Relaxed structures from a DFT study of interstitial H in amorphous In-Ga-Zn oxide (In:Ga:Zn = 5:1:6)

They can include metastable forms and reference structures, such as a clean host or a free molecule. Learned potentials proposed many of the starting structures, and made any amorphous part.

A periodic cell (Ga6HIn30O90Zn36, charge +1), relaxed in r2SCAN:
163
Lattice="12.7801 0 0 0 12.7801 0 0 0 12.7801" pbc="T T T"
Zn 9.806 4.029 0.23
Zn 1.933 5.934 0.229
Zn 8.206 6.953 0.161
O 2.17 10.303 0.19
Zn 11.748 1.442 0.288
O 12.113 9.898 0.307
O 7.212 12.774 0.453
O 5.542 9.547 0.633
In 11.685 6.271 0.728
O 4.172 12.765 0.677
Zn 4.428 8.012 0.857
O 10.777 12.61 0.96
O 5.342 2.8 1.135
In 8.857 0.906 1.192
Zn 6.735 4.115 1.235
O 0.331 2.325 1.257
In 5.669 11.585 1.376
O 0.736 5.497 1.687
O 8.182 7.827 1.815
In 8.575 9.809 1.788
O 10.783 4.503 1.914
O 8.223 2.832 1.999
O 1.269 8.545 2.246
Zn 2.445 10.091 2.179
O 11.238 7.492 2.359
In 12.104 9.375 2.368
Zn 1.147 1.211 2.74
Ga 4.984 1.994 2.734
Zn 12.647 3.966 2.691
O 6.617 5.287 2.729
H 7.772 2.564 2.841
O 4.304 7.632 2.753
O 10.269 10.367 2.818
O 4.179 10.643 2.765
O 7.01 10.688 2.845
O 1.821 11.879 3.029
O 3.143 1.552 3.082
Zn 10.707 12.292 3.108
O 5.688 0.319 3.187
Zn 7.788 6.71 3.242
O 8.997 0.424 3.253
O 2.946 5.16 3.449
In 1.513 6.664 3.372
In 5.55 9.178 3.409
In 9.474 3.977 3.465
O 12.359 0.28 3.624
In 4.896 5.83 3.714
In 3.738 12.366 3.885
O 0.797 2.838 3.996
Ga 11.037 6.721 4.003
Zn 7.356 12.286 4.038
O 5.024 3.183 4.137
O 9.351 5.948 4.22
O 12.421 5.541 4.276
O 12.382 10.145 4.309
In 2.834 3.318 4.378
O 6.67 7.675 4.487
Ga 0.674 11.638 4.492
O 7.944 3.024 4.567
O 10.795 3.001 4.771
Zn 10.435 9.833 4.857
Zn 12.384 1.595 5.135
O 1.816 7.55 5.238
O 8.538 10.313 5.211
In 9.237 1.574 5.34
O 11.114 8.014 5.28
O 5.093 9.777 5.384
O 1.911 10.367 5.589
O 5.008 5.313 5.725
Zn 0.454 8.919 5.665
Zn 3.309 8.953 5.728
In 6.36 3.699 5.751
O 10.453 12.704 5.798
O 7.703 0.11 5.902
O 3.894 12.49 5.932
In 7.171 8.969 6.01
In 12.026 4.483 6.102
Zn 8.831 6.113 6.103
O 0.526 12.621 6.082
O 2.982 2.671 6.274
Ga 9.129 11.548 6.455
O 12.401 2.543 6.908
O 7.551 4.99 6.947
O 10.755 10.263 6.919
Zn 5.107 11.166 6.878
O 1.101 4.839 7.092
O 10.484 5.525 7.113
O 8.651 7.822 7.086
Zn 11.788 11.938 7.136
In 4.271 1.377 7.224
Zn 5.259 6.28 7.24
O 3.729 7.666 7.186
In 2.11 11.732 7.221
O 9.134 2.215 7.436
In 1.857 6.719 7.391
In 10.78 8.096 7.386
O 6.028 2.512 7.52
O 0.233 8.216 7.547
O 6.344 9.766 7.719
In 1.573 2.821 7.773
In 7.483 0.929 8.014
O 3.57 10.442 8.095
O 2.466 0.766 8.239
Zn 11.011 1.99 8.159
O 8.618 11.781 8.206
O 5.598 12.678 8.156
In 8.976 4.234 8.286
Zn 4.8 8.779 8.42
O 11.412 0.218 8.764
Zn 7.77 7.523 8.833
O 5.898 6.941 8.865
O 0.811 11.167 8.925
O 3.479 3.01 9.127
Zn 12.66 9.466 9.114
Zn 7.343 10.655 9.085
O 2.689 6.32 9.53
O 10.97 8.408 9.528
Zn 5.564 3.021 9.605
O 10.575 3.337 9.579
O 12.51 5.829 9.624
O 8.794 5.992 9.641
O 0.679 2.219 9.745
Zn 9.855 12.281 9.662
Zn 0.235 0.099 9.85
O 7.619 3.479 9.876
O 8.019 9.044 10.005
In 2.758 10.191 10.003
Zn 4.891 12.418 9.956
O 8.432 0.779 10.083
Zn 2.667 1.465 10.101
Zn 3.067 4.482 10.254
In 10.689 6.389 10.399
O 4.504 8.97 10.405
In 12.492 3.923 10.457
Zn 1.09 6.918 10.46
O 1.188 8.957 10.584
O 6.347 11.289 10.644
O 3.105 12.117 10.632
Zn 9.164 2.452 10.682
O 5.077 4.746 10.677
In 4.529 6.861 10.662
O 5.508 1.391 10.777
In 7.135 5.265 10.857
O 10.701 11.099 10.923
In 9.767 9.249 11.163
Zn 7.093 0.209 11.35
O 1.614 4.472 11.621
In 6.493 9.364 11.571
O 6.558 7.153 11.753
O 11.254 4.862 11.942
O 0.196 12.734 11.922
O 2.705 1.677 12.034
O 10.067 7.366 12.185
O 0.458 7.255 12.375
Ga 11.601 11.554 12.442
Zn 4.682 1.657 12.516
O 9.939 2.134 12.514
O 3.468 6.895 12.5
Ga 0.914 9.048 12.474
O 8.392 9.955 12.556
In 2.351 12.38 12.573
Zn 1.556 2.962 12.763
O 8.063 4.912 12.76

A periodic cell (Ga6HIn30O90Zn36, charge +1), relaxed in HSE06:
163
Lattice="12.7801 0 0 0 12.7801 0 0 0 12.7801" pbc="T T T"
Zn 8.22 6.961 0.147
Zn 9.813 4.039 0.242
Zn 1.957 5.935 0.234
O 2.155 10.307 0.218
Zn 11.733 1.437 0.298
O 12.123 9.908 0.324
O 7.215 12.768 0.452
O 5.542 9.557 0.601
In 11.715 6.267 0.728
O 4.177 12.735 0.66
Zn 4.47 7.996 0.863
O 10.761 12.612 0.945
O 5.35 2.786 1.143
In 8.84 0.918 1.192
O 0.335 2.312 1.244
Zn 6.742 4.113 1.248
In 5.671 11.569 1.372
O 0.749 5.502 1.697
O 8.24 7.8 1.816
In 8.563 9.784 1.788
O 10.794 4.499 1.924
O 8.234 2.84 2.019
Zn 2.435 10.092 2.203
O 1.265 8.539 2.308
O 11.269 7.468 2.364
In 12.101 9.355 2.371
Zn 1.144 1.205 2.744
Ga 4.99 1.99 2.743
Zn 12.662 3.958 2.68
O 6.586 5.306 2.719
O 4.348 7.635 2.758
O 10.265 10.351 2.796
O 4.186 10.643 2.768
O 7.008 10.674 2.834
H 7.796 2.584 2.866
O 3.152 1.548 3.082
O 1.83 11.88 3.062
Zn 10.705 12.287 3.072
O 5.683 0.312 3.183
O 9 0.428 3.236
Zn 7.773 6.709 3.245
In 1.483 6.649 3.401
In 5.542 9.192 3.444
In 9.501 3.972 3.477
O 2.929 5.16 3.483
O 12.356 0.263 3.617
In 4.873 5.821 3.697
In 3.743 12.366 3.877
O 0.809 2.831 3.987
Ga 11.025 6.716 4.009
Zn 7.367 12.297 4.018
O 5.024 3.165 4.152
O 9.348 5.934 4.218
O 12.408 5.54 4.299
O 12.37 10.146 4.298
In 2.84 3.3 4.375
O 6.714 7.733 4.486
Ga 0.664 11.633 4.499
O 7.959 3.033 4.566
O 10.797 2.986 4.773
Zn 10.428 9.84 4.841
Zn 12.383 1.591 5.128
O 8.542 10.331 5.223
O 1.788 7.538 5.255
O 11.082 8.013 5.284
In 9.235 1.587 5.355
O 5.071 9.767 5.398
O 1.883 10.367 5.613
In 6.373 3.703 5.747
O 5.06 5.332 5.692
Zn 0.44 8.921 5.662
Zn 3.284 8.962 5.758
O 10.451 12.729 5.808
O 7.712 0.126 5.893
O 3.882 12.498 5.918
In 7.199 8.98 6.019
In 12.025 4.474 6.114
Zn 8.853 6.099 6.119
O 0.528 12.625 6.078
O 2.984 2.691 6.279
Ga 9.131 11.575 6.449
O 12.415 2.546 6.908
O 7.566 4.969 6.947
O 10.755 10.289 6.911
Zn 5.095 11.166 6.873
O 1.083 4.845 7.121
O 10.472 5.449 7.116
O 8.661 7.819 7.095
Zn 11.789 11.966 7.139
In 4.269 1.377 7.201
Zn 5.219 6.287 7.225
O 3.694 7.649 7.195
In 2.107 11.747 7.218
O 9.13 2.208 7.448
In 1.824 6.723 7.389
In 10.759 8.17 7.385
O 6.022 2.501 7.497
O 0.209 8.213 7.547
O 6.345 9.762 7.702
In 1.579 2.83 7.772
In 7.478 0.928 8.004
O 3.553 10.43 8.071
O 5.595 12.685 8.139
O 2.482 0.776 8.232
Zn 11.021 2.004 8.165
O 8.612 11.787 8.197
In 8.972 4.223 8.29
Zn 4.805 8.768 8.406
O 11.408 0.228 8.778
O 5.884 6.954 8.844
Zn 7.764 7.509 8.841
O 0.807 11.171 8.903
O 3.47 3.033 9.127
Zn 12.667 9.463 9.109
Zn 7.338 10.653 9.069
O 2.687 6.336 9.543
O 10.956 8.418 9.518
Zn 5.558 3.024 9.606
O 10.577 3.339 9.592
O 8.794 5.984 9.649
O 0.679 2.252 9.74
O 12.5 5.848 9.652
Zn 9.848 12.285 9.658
Zn 0.224 0.083 9.859
O 7.617 3.486 9.877
Zn 4.894 12.42 9.945
O 8.017 9.049 9.997
In 2.767 10.175 9.973
O 8.42 0.779 10.077
Zn 2.666 1.493 10.091
Zn 3.067 4.504 10.257
In 10.679 6.399 10.396
O 4.498 8.964 10.388
In 12.488 3.944 10.453
Zn 1.095 6.924 10.478
O 1.191 8.978 10.585
O 6.346 11.283 10.63
O 3.104 12.085 10.61
Zn 9.16 2.446 10.678
O 5.09 4.764 10.664
In 4.54 6.867 10.656
O 5.497 1.387 10.774
In 7.141 5.257 10.866
O 10.675 11.096 10.939
In 9.752 9.249 11.154
Zn 7.084 0.199 11.345
O 1.611 4.466 11.633
In 6.495 9.368 11.557
O 6.574 7.158 11.73
O 11.26 4.877 11.95
O 0.195 12.713 11.916
O 2.706 1.644 12.027
O 10.086 7.38 12.166
O 0.488 7.272 12.397
Ga 11.594 11.549 12.444
Zn 4.685 1.638 12.526
O 9.924 2.141 12.526
O 3.512 6.871 12.505
Ga 0.911 9.07 12.466
In 2.373 12.353 12.541
O 8.385 9.916 12.562
Zn 1.568 2.938 12.75
O 8.061 4.912 12.756

A periodic cell (Ga6HIn30O90Zn36, charge +1), relaxed in r2SCAN:
163
Lattice="12.7801 0 0 0 12.7801 0 0 0 12.7801" pbc="T T T"
Zn 1.945 5.945 0.223
Zn 8.205 7.004 0.17
O 2.18 10.306 0.196
Zn 11.777 1.439 0.258
Zn 9.757 3.96 0.335
O 12.123 9.905 0.318
O 7.247 0.027 0.467
O 5.522 9.599 0.603
O 4.183 0.071 0.733
In 11.697 6.229 0.74
Zn 4.403 8.073 0.817
O 10.782 12.621 0.982
O 5.395 2.788 1.1
In 8.857 1.025 1.228
O 0.374 2.291 1.252
Zn 6.851 4.059 1.289
In 5.692 11.611 1.351
O 8.502 3.019 1.748
O 0.792 5.487 1.699
In 8.598 9.758 1.799
O 7.986 7.814 1.866
O 10.872 4.552 1.967
Zn 2.447 10.083 2.186
O 11.195 7.489 2.338
O 1.267 8.541 2.257
In 12.101 9.352 2.37
Ga 4.976 1.848 2.591
Zn 1.159 1.195 2.742
Zn 12.647 3.953 2.7
O 4.276 7.739 2.728
O 4.18 10.666 2.74
O 10.273 10.352 2.827
O 7.045 10.7 2.817
O 6.465 5.145 2.881
O 1.827 11.908 3.031
O 3.185 1.573 3.137
Zn 10.701 12.296 3.066
O 5.687 0.257 3.197
Zn 7.732 6.584 3.242
O 9.009 0.458 3.274
In 9.437 3.867 3.414
In 1.497 6.653 3.383
In 5.592 9.231 3.357
H 5.749 3.834 3.534
O 3.02 5.217 3.529
O 12.353 0.272 3.627
In 4.876 6.111 3.883
In 3.737 12.33 3.923
O 0.829 2.838 3.985
O 5.215 3.119 4.001
Ga 11.002 6.672 3.965
Zn 7.384 12.297 4.028
O 9.32 5.879 4.189
O 12.443 5.564 4.283
O 12.391 10.125 4.314
In 2.852 3.351 4.358
O 6.573 7.599 4.489
Ga 0.661 11.639 4.482
O 7.983 3.071 4.693
O 10.82 2.982 4.753
Zn 10.435 9.802 4.856
Zn 12.377 1.596 5.12
O 1.851 7.559 5.231
O 11.074 7.971 5.25
O 8.524 10.278 5.203
In 9.245 1.56 5.347
O 5.128 9.793 5.348
O 1.946 10.379 5.554
Zn 0.484 8.924 5.655
Zn 3.339 8.973 5.721
O 5.01 5.206 5.765
O 10.446 12.682 5.81
O 7.702 0.087 5.911
In 6.453 3.699 5.883
In 7.154 8.935 5.996
O 3.913 12.487 5.955
In 12.035 4.476 6.083
Zn 8.855 6.086 6.082
O 0.524 12.604 6.082
O 3.067 2.679 6.237
Ga 9.122 11.518 6.446
O 12.434 2.54 6.893
O 10.761 10.233 6.903
Zn 5.127 11.16 6.884
O 7.553 5.065 7.04
O 1.132 4.836 7.054
O 10.502 5.529 7.099
O 3.783 7.634 7.134
O 8.646 7.806 7.058
Zn 11.78 11.92 7.128
In 2.111 11.726 7.212
In 4.289 1.363 7.258
Zn 5.281 6.215 7.276
O 9.145 2.221 7.446
In 1.885 6.72 7.372
In 10.79 8.061 7.367
O 0.253 8.21 7.524
O 6.049 2.497 7.573
In 1.608 2.831 7.739
O 6.346 9.755 7.708
In 7.515 0.906 8.028
Zn 11.037 1.984 8.145
O 3.561 10.412 8.063
O 2.464 0.771 8.221
O 8.64 11.756 8.206
O 5.616 12.664 8.165
In 9.012 4.248 8.315
Zn 4.804 8.759 8.408
O 11.425 0.208 8.756
Zn 7.787 7.513 8.818
O 5.906 6.946 8.873
O 0.83 11.155 8.929
O 3.479 3.011 9.103
Zn 12.667 9.452 9.104
Zn 7.35 10.644 9.075
O 10.603 3.341 9.546
O 2.696 6.33 9.508
O 10.983 8.398 9.513
Zn 5.601 3.034 9.618
O 12.51 5.822 9.644
O 0.684 2.223 9.734
O 8.812 6.008 9.655
Zn 9.87 12.281 9.665
Zn 0.232 0.089 9.859
O 7.649 3.495 9.902
O 8.032 9.04 9.99
In 2.757 10.196 9.987
Zn 4.922 12.415 9.973
O 8.446 0.783 10.064
Zn 2.644 1.473 10.084
Zn 3.075 4.487 10.235
In 10.696 6.387 10.442
O 4.502 8.983 10.384
In 12.483 3.913 10.477
Zn 1.095 6.915 10.458
O 1.194 8.953 10.585
O 3.135 12.113 10.639
Zn 9.201 2.455 10.674
O 5.081 4.748 10.658
In 4.536 6.871 10.658
O 6.386 11.3 10.652
O 5.544 1.392 10.757
In 7.145 5.285 10.877
O 10.699 11.106 10.942
In 9.779 9.249 11.146
Zn 7.143 0.219 11.363
O 1.63 4.478 11.616
In 6.498 9.366 11.555
O 6.526 7.185 11.744
O 0.217 12.716 11.921
O 2.721 1.684 12.012
O 11.215 4.835 11.961
O 10.067 7.391 12.205
O 10.035 2.09 12.415
O 0.453 7.253 12.382
Zn 4.695 1.698 12.456
O 3.457 6.93 12.481
Ga 0.915 9.052 12.473
Ga 11.598 11.563 12.465
O 8.395 9.88 12.572
In 2.38 12.388 12.58
Zn 1.567 2.968 12.755
O 8.046 5.009 12.768

A periodic cell (Ga6HIn30O90Zn36, charge +1), relaxed in HSE06:
163
Lattice="12.7801 0 0 0 12.7801 0 0 0 12.7801" pbc="T T T"
Zn 1.972 5.944 0.23
Zn 8.224 7.006 0.156
O 2.158 10.314 0.22
Zn 11.764 1.43 0.267
Zn 9.764 3.968 0.348
O 12.128 9.911 0.332
O 7.247 0.022 0.469
O 5.523 9.61 0.574
O 4.177 0.03 0.711
In 11.731 6.218 0.745
Zn 4.459 8.046 0.823
O 10.767 12.618 0.965
O 5.406 2.774 1.102
In 8.84 1.037 1.226
O 0.376 2.28 1.24
Zn 6.857 4.061 1.297
In 5.687 11.598 1.349
O 0.812 5.492 1.713
O 8.509 3.024 1.768
In 8.577 9.749 1.793
O 8.05 7.795 1.862
O 10.88 4.552 1.973
Zn 2.434 10.093 2.203
O 11.232 7.463 2.343
O 1.263 8.541 2.315
In 12.095 9.334 2.37
Ga 4.994 1.865 2.608
Zn 1.152 1.191 2.744
Zn 12.657 3.95 2.694
O 4.32 7.737 2.732
O 4.179 10.67 2.75
O 10.262 10.333 2.805
O 7.032 10.685 2.814
O 6.46 5.158 2.877
Zn 10.694 12.288 3.038
O 3.203 1.587 3.136
O 1.833 11.922 3.062
O 5.682 0.259 3.186
O 9.008 0.46 3.257
Zn 7.729 6.596 3.251
In 9.448 3.864 3.423
In 1.483 6.647 3.408
In 5.572 9.249 3.398
H 5.762 3.841 3.548
O 12.345 0.258 3.621
O 3.015 5.224 3.568
In 4.88 6.103 3.875
In 3.74 12.347 3.909
O 0.84 2.831 3.977
O 5.232 3.129 4.008
Ga 10.998 6.663 3.971
Zn 7.387 12.315 4.008
O 9.322 5.87 4.189
O 12.436 5.559 4.303
O 12.378 10.129 4.299
In 2.85 3.346 4.355
O 6.587 7.629 4.492
Ga 0.649 11.636 4.487
O 7.994 3.08 4.707
O 10.816 2.97 4.751
Zn 10.424 9.803 4.84
Zn 12.373 1.594 5.109
O 1.824 7.552 5.247
O 8.521 10.281 5.215
O 11.051 7.967 5.255
In 9.242 1.571 5.358
O 5.106 9.778 5.368
O 1.913 10.38 5.578
O 5.056 5.223 5.749
Zn 0.465 8.925 5.651
Zn 3.31 8.984 5.757
O 10.435 12.698 5.811
O 7.706 0.1 5.9
In 6.476 3.712 5.899
O 3.903 12.497 5.936
In 7.17 8.932 6.002
In 12.035 4.467 6.092
Zn 8.884 6.071 6.099
O 0.521 12.608 6.078
O 3.071 2.697 6.236
Ga 9.114 11.537 6.435
O 12.447 2.544 6.888
O 10.759 10.252 6.891
Zn 5.116 11.162 6.877
O 1.117 4.842 7.078
O 7.577 5.05 7.055
O 10.498 5.462 7.106
O 8.654 7.802 7.064
Zn 11.772 11.943 7.122
In 4.288 1.365 7.234
O 3.741 7.624 7.152
In 2.106 11.743 7.206
Zn 5.231 6.228 7.273
In 1.849 6.724 7.374
In 10.771 8.126 7.365
O 9.142 2.211 7.457
O 0.229 8.207 7.525
O 6.043 2.487 7.557
In 1.615 2.841 7.735
O 6.346 9.749 7.692
In 7.512 0.903 8.021
O 3.546 10.408 8.039
Zn 11.05 1.994 8.148
O 5.613 12.673 8.146
O 2.478 0.783 8.208
O 8.632 11.76 8.194
In 9.019 4.236 8.326
Zn 4.808 8.755 8.399
O 11.422 0.213 8.763
Zn 7.784 7.495 8.825
O 5.893 6.959 8.858
O 0.831 11.155 8.909
O 3.469 3.034 9.098
Zn 12.671 9.446 9.1
Zn 7.348 10.636 9.059
O 2.695 6.343 9.521
O 10.967 8.405 9.501
Zn 5.601 3.032 9.621
O 10.609 3.339 9.558
O 0.685 2.255 9.726
O 12.503 5.84 9.669
O 8.816 5.998 9.668
Zn 9.864 12.279 9.657
Zn 0.222 0.068 9.863
O 7.651 3.499 9.906
O 8.029 9.041 9.984
In 2.758 10.182 9.953
Zn 4.922 12.414 9.959
O 8.436 0.777 10.059
Zn 2.642 1.504 10.071
Zn 3.078 4.506 10.239
In 10.691 6.396 10.442
O 4.489 8.978 10.37
In 12.483 3.934 10.472
Zn 1.103 6.919 10.479
O 5.098 4.763 10.643
O 1.193 8.971 10.587
O 6.382 11.29 10.636
O 3.131 12.083 10.612
Zn 9.2 2.443 10.67
In 4.549 6.876 10.654
O 5.534 1.384 10.756
In 7.152 5.276 10.884
O 10.679 11.098 10.951
In 9.764 9.248 11.137
Zn 7.132 0.203 11.359
In 6.501 9.369 11.543
O 1.631 4.471 11.629
O 6.54 7.189 11.724
O 0.212 12.697 11.913
O 2.721 1.653 12.002
O 11.229 4.85 11.967
O 10.086 7.406 12.186
O 10.018 2.099 12.43
O 0.485 7.266 12.405
Zn 4.696 1.67 12.469
O 3.508 6.898 12.489
Ga 0.908 9.07 12.466
Ga 11.59 11.556 12.464
In 2.393 12.361 12.541
O 8.388 9.857 12.571
Zn 1.582 2.944 12.746
O 8.047 5.007 12.763

A periodic cell (Ga6HIn30O90Zn36, charge -1), relaxed in r2SCAN:
163
Lattice="12.7801 0 0 0 12.7801 0 0 0 12.7801" pbc="T T T"
Zn 8.156 6.988 0.141
Zn 9.697 4.027 0.301
Zn 1.913 5.948 0.296
O 2.296 10.104 0.262
O 7.251 0.081 0.403
O 12.09 9.825 0.372
O 4.261 0.017 0.564
O 5.543 9.656 0.578
In 11.675 6.263 0.75
Zn 4.304 8.227 0.844
O 10.829 12.726 0.886
O 5.391 2.798 1.026
In 8.843 1.101 1.176
Zn 6.805 4.109 1.247
O 0.248 2.296 1.288
In 5.741 11.641 1.326
O 8.455 3.077 1.724
O 0.725 5.568 1.766
O 8.015 7.911 1.779
In 8.646 9.833 1.75
O 10.838 4.575 1.954
O 11.115 7.527 2.34
Zn 2.453 10.024 2.277
O 1.238 8.539 2.433
In 12.088 9.351 2.441
Ga 5.012 2.019 2.617
Zn 12.662 3.932 2.607
Zn 1.106 1.212 2.688
O 6.595 5.29 2.746
O 4.326 7.771 2.74
O 4.214 10.691 2.732
O 10.299 10.434 2.789
O 7.091 10.762 2.825
O 3.142 1.563 2.971
O 1.804 11.853 3.041
Zn 10.756 12.34 2.954
O 5.683 0.345 3.102
O 9.064 0.516 3.222
Zn 7.823 6.693 3.168
In 9.413 3.904 3.374
In 5.634 9.258 3.374
O 3.011 5.25 3.462
In 1.479 6.658 3.478
O 12.365 0.28 3.658
In 4.936 6.013 3.747
In 3.723 12.412 3.799
Zn 7.37 12.463 3.89
O 0.847 2.873 4.011
Ga 10.993 6.709 3.965
O 5.044 3.115 4.075
O 9.325 5.903 4.187
In 2.898 3.357 4.265
O 12.418 5.596 4.267
O 6.705 7.692 4.42
O 12.366 10.163 4.376
Ga 0.679 11.645 4.534
O 8.012 3.02 4.618
O 10.839 3.006 4.735
Zn 12.426 1.632 5.112
Zn 10.556 9.849 5.093
In 9.31 1.584 5.319
O 1.868 7.608 5.304
O 11.108 7.961 5.292
O 8.659 10.189 5.342
O 5.128 9.745 5.377
In 6.388 3.718 5.637
O 1.895 10.402 5.63
O 5.094 5.345 5.697
O 7.659 0.135 5.802
Zn 3.336 8.944 5.788
Zn 0.461 8.956 5.788
O 3.879 12.452 5.856
O 10.429 12.615 5.854
In 12.006 4.495 6.017
Zn 8.79 6.089 6.047
In 7.183 8.871 6.024
O 0.544 12.7 6.104
O 3.164 2.725 6.187
Ga 8.945 11.649 6.368
O 1.156 4.895 6.804
O 12.403 2.572 6.928
O 7.557 4.966 6.942
Zn 5.1 11.077 6.856
In 4.407 1.308 7.028
O 10.508 5.569 7.065
O 8.673 7.766 7.089
O 11.244 10.058 7.124
O 3.85 7.537 7.198
In 2.124 11.81 7.234
Zn 11.797 11.936 7.18
O 6.119 2.421 7.349
O 9.173 2.193 7.411
In 1.932 6.696 7.405
In 10.866 7.828 7.419
In 1.622 2.941 7.479
Zn 5.154 5.836 7.515
O 0.31 8.072 7.611
O 6.356 9.666 7.737
In 7.508 0.95 8.01
O 3.537 10.374 7.978
O 5.648 12.596 8.062
O 2.634 0.938 8.213
Zn 11.01 2.003 8.194
O 8.646 11.768 8.168
In 8.988 4.267 8.266
H 4.651 4.24 8.37
Zn 4.85 8.63 8.427
O 11.44 0.241 8.805
Zn 7.778 7.528 8.826
Zn 12.547 9.549 8.92
O 0.84 11.225 8.89
O 5.96 6.756 9.028
Zn 7.335 10.667 9.05
Zn 5.594 3.203 9.449
O 1.765 3.239 9.491
O 10.559 3.413 9.505
O 10.959 8.328 9.538
O 12.478 5.775 9.635
O 8.797 6.003 9.629
O 2.645 6.361 9.567
Zn 9.843 12.313 9.682
O 7.559 3.548 9.815
In 2.707 10.126 9.885
Zn 4.889 12.446 9.866
O 8.402 0.823 10.017
O 8.022 9.07 9.984
Zn 2.484 1.423 10.062
Zn 0.058 12.707 10.113
O 4.486 8.968 10.346
Zn 2.959 4.507 10.365
Zn 0.992 6.966 10.428
In 12.569 3.877 10.493
In 10.665 6.324 10.479
O 1.089 9.004 10.537
O 3.153 12.021 10.54
O 5.429 1.506 10.558
Zn 9.131 2.537 10.621
O 6.361 11.349 10.606
In 7.025 5.365 10.779
In 4.451 6.875 10.765
O 4.9 4.716 10.86
O 10.731 11.136 10.94
O 12.7 1.886 11.106
In 9.793 9.251 11.129
Zn 7.066 0.285 11.308
In 6.504 9.402 11.54
O 1.596 4.481 11.831
O 6.478 7.234 11.764
O 2.726 1.583 11.929
O 0.457 12.165 11.95
O 11.194 4.857 11.983
O 10.02 7.406 12.201
Zn 4.665 1.739 12.373
O 9.838 2.158 12.368
O 0.424 7.272 12.374
Ga 0.897 9.066 12.432
O 8.415 10.001 12.52
Ga 11.617 11.502 12.534
In 2.492 12.2 12.526
Zn 1.406 2.746 12.622
O 7.981 5.022 12.648
O 3.374 7.029 12.554
Zn 11.697 1.585 12.768

A periodic cell (Ga6HIn30O90Zn36, charge -1), relaxed in HSE06:
163
Lattice="12.7801 0 0 0 12.7801 0 0 0 12.7801" pbc="T T T"
Zn 11.645 1.621 0.033
Zn 8.134 6.963 0.105
Zn 9.687 4.072 0.336
Zn 1.924 5.955 0.278
O 12.104 9.846 0.349
O 2.274 10.136 0.27
O 4.334 12.763 0.447
O 5.587 9.634 0.552
O 7.368 12.736 0.569
In 11.731 6.262 0.791
O 10.828 12.745 0.835
Zn 4.414 8.139 0.866
O 5.411 2.769 0.996
Zn 6.789 4.126 1.233
In 8.817 1.189 1.254
O 0.226 2.323 1.317
In 5.705 11.617 1.35
O 8.112 7.975 1.684
In 8.559 9.934 1.652
O 8.436 3.145 1.79
O 0.758 5.587 1.784
O 10.845 4.588 1.985
Zn 2.415 10.051 2.266
O 11.149 7.509 2.362
In 12.033 9.367 2.411
O 1.197 8.571 2.484
Ga 4.994 2.049 2.61
Zn 12.684 3.938 2.608
O 6.587 5.432 2.607
O 10.262 10.474 2.608
Zn 1.084 1.219 2.695
O 4.196 10.703 2.73
O 4.357 7.753 2.76
O 7.05 10.759 2.85
Zn 10.741 12.341 2.899
O 3.149 1.579 2.988
O 5.651 0.376 3.106
Zn 7.842 6.793 3.111
O 1.803 11.885 3.068
O 9.076 0.56 3.257
In 9.429 3.944 3.418
In 5.586 9.276 3.441
O 2.978 5.259 3.535
In 1.47 6.688 3.499
O 12.337 0.28 3.645
In 4.929 5.941 3.683
In 3.714 12.425 3.81
Zn 7.358 12.498 3.857
O 0.846 2.871 4.038
O 5.048 3.228 4.013
Ga 11.002 6.717 3.994
O 9.314 5.946 4.185
In 2.885 3.349 4.287
O 12.419 5.598 4.289
O 12.288 10.194 4.336
O 6.809 7.814 4.378
Ga 0.641 11.644 4.52
O 8.009 3.065 4.646
O 10.815 3.02 4.782
Zn 12.401 1.624 5.111
Zn 10.598 9.834 5.244
O 1.831 7.615 5.33
O 11.157 7.945 5.346
In 9.274 1.618 5.357
O 5.08 9.725 5.405
O 8.723 10.208 5.392
O 5.278 5.45 5.635
O 1.824 10.409 5.626
In 6.38 3.715 5.673
O 7.631 0.161 5.779
Zn 0.419 8.956 5.804
Zn 3.289 8.961 5.842
O 3.894 12.446 5.857
O 10.416 12.674 5.899
In 12.036 4.478 6.023
In 7.261 8.871 6.026
Zn 8.808 6.041 6.068
O 0.548 12.719 6.075
O 3.204 2.733 6.202
Ga 8.916 11.72 6.346
O 1.169 4.859 6.827
O 12.412 2.574 6.944
Zn 5.097 11.066 6.872
O 7.613 4.899 6.976
In 4.4 1.27 7.067
O 10.538 5.533 7.078
O 8.713 7.736 7.096
O 3.816 7.487 7.204
O 11.373 10.064 7.161
In 2.119 11.812 7.207
Zn 11.821 11.975 7.161
O 6.099 2.402 7.359
In 1.911 6.668 7.397
O 9.137 2.13 7.481
In 1.638 2.898 7.493
Zn 5.083 5.861 7.478
In 10.914 7.713 7.46
O 0.308 8.017 7.649
O 6.373 9.64 7.698
O 3.507 10.303 7.901
In 7.489 0.937 8.118
O 5.675 12.579 8.101
O 2.612 0.919 8.171
Zn 11.02 2.024 8.209
H 4.561 4.34 8.224
O 8.649 11.771 8.155
In 8.975 4.214 8.326
Zn 4.866 8.595 8.386
O 11.514 0.269 8.799
Zn 7.788 7.474 8.813
Zn 12.563 9.569 8.877
O 0.895 11.236 8.883
O 5.953 6.773 8.997
Zn 7.359 10.618 9.001
Zn 5.512 3.3 9.314
O 1.772 3.196 9.499
O 10.937 8.304 9.525
O 10.499 3.364 9.562
O 2.596 6.367 9.573
Zn 9.929 12.314 9.591
O 12.416 5.766 9.665
O 8.774 5.95 9.66
O 7.495 3.474 9.821
In 2.716 10.146 9.828
Zn 2.818 1.498 10.047
O 8.001 9.026 9.98
Zn 5.052 12.523 10.004
Zn 0.147 0.002 10.102
O 8.404 0.649 10.174
O 4.861 1.714 10.315
O 4.472 8.944 10.306
Zn 2.888 4.525 10.358
Zn 0.938 6.994 10.406
In 12.537 3.89 10.52
In 10.621 6.335 10.521
O 1.108 9.024 10.52
O 3.261 11.975 10.522
O 6.41 11.277 10.594
Zn 9.041 2.436 10.673
In 4.41 6.861 10.723
O 4.872 4.746 10.78
In 6.986 5.323 10.766
O 10.695 11.131 10.936
In 9.771 9.262 11.085
O 12.627 1.939 11.162
In 6.407 9.322 11.463
Zn 7.823 12.147 11.613
O 6.446 7.201 11.746
O 1.555 4.477 11.839
O 0.471 12.155 11.901
O 2.657 1.517 11.991
O 11.176 4.919 12.028
O 9.968 7.477 12.168
Zn 4.628 1.756 12.333
O 9.777 2.208 12.436
O 0.435 7.296 12.382
Ga 0.897 9.098 12.404
O 8.376 10.242 12.393
Ga 11.636 11.518 12.502
In 2.521 12.184 12.461
Zn 1.348 2.708 12.587
O 7.964 5.01 12.609
O 3.428 6.994 12.56
